Computed properties of MgLi2TiS4 (I-42m)

This crystal was built from MgCu2SnS4 (I-42m; itself a constructed crystal) by replacing Cu by Li, then replacing Sn by Ti.

How was it computed?
VASP relaxed the cell in PBEsol, with PBE PAW potentials (Li_sv, Mg, S, Ti_sv), a 520 eV cutoff, Gaussian smearing of 0.02 eV. A copy was also relaxed with the hybrid HSE06 (VASP) and the machine-learned potential MACE-MPA-0.

Computing times, on virtual CPUs of a shared Intel Xeon server
Method | k-points | One run
PBEsol (VASP) | 6×6×6 | not given
r2SCAN (GPAW) | 6×6×6 | 2.4 min on 6 CPUs
r2SCAN-L (VASP) | 6×6×6 | not given
DD-r2SCANH (VASP) | 4×4×4 | not given
HSE06 (VASP) | 3×3×3 | not given
MACE-MPA-0 | n/a | under 1 s on 1 CPU
One run is the wall time to compute the 8-atom cell from scratch, at fixed geometry with those k-points, plus any analysis of its bands, orbitals and charges, which differs between methods. One run of DD-r2SCANH (VASP) leaves out the run for its permittivity. Semilocal runs correct the energies, forces and stresses of HSE06 (VASP) for a coarse k-mesh, and a single run's time leaves them out.

The formation energy's elemental references include the S8 molecule. The HSE06 k-mesh is coarse, which can put its gap about 0.05 eV off.

Where are the atoms?
The crystal is tetragonal (I-42m). Its primitive cell in POSCAR format:
MgLi2TiS4
1.0
-2.7453 2.7453 5.5548
2.7453 -2.7453 5.5548
2.7453 2.7453 -5.5548
Mg S Li Ti
1 4 2 1
Direct
0 0 0
0.145 0.6141 0
0.3859 0.3859 0.5309
0.6141 0.145 0
0.855 0.855 0.4691
0.25 0.75 0.5
0.75 0.25 0.5
0.5 0.5 0

Li has 4 S at 2.42 Å; Mg has 4 S at 2.46 Å; Ti has 4 S at 2.26 Å.

What does the calculation predict?
Property | PBEsol | HSE06 | MACE-MPA-0
Band gap (eV) | 1.99 | 3.15 | n/a
Formation energy (eV/atom) | −1.312 | −1.444 | −1.322
Volume per atom (Å³) | 20.93 | 21.23 | 21.89
Mean static permittivity | 8.3 | n/a | n/a
Bulk modulus (GPa) | 41 | n/a | 36
Harmonic-mean electron mass (m_e) | 1.135 | 1.142 | n/a

In PBEsol the gap is indirect; the valence edge is mainly S p; the conduction edge is mainly Ti d.

What is known of its stability?
At 0 K, PBEsol finds no imaginary vibration at the zone centre.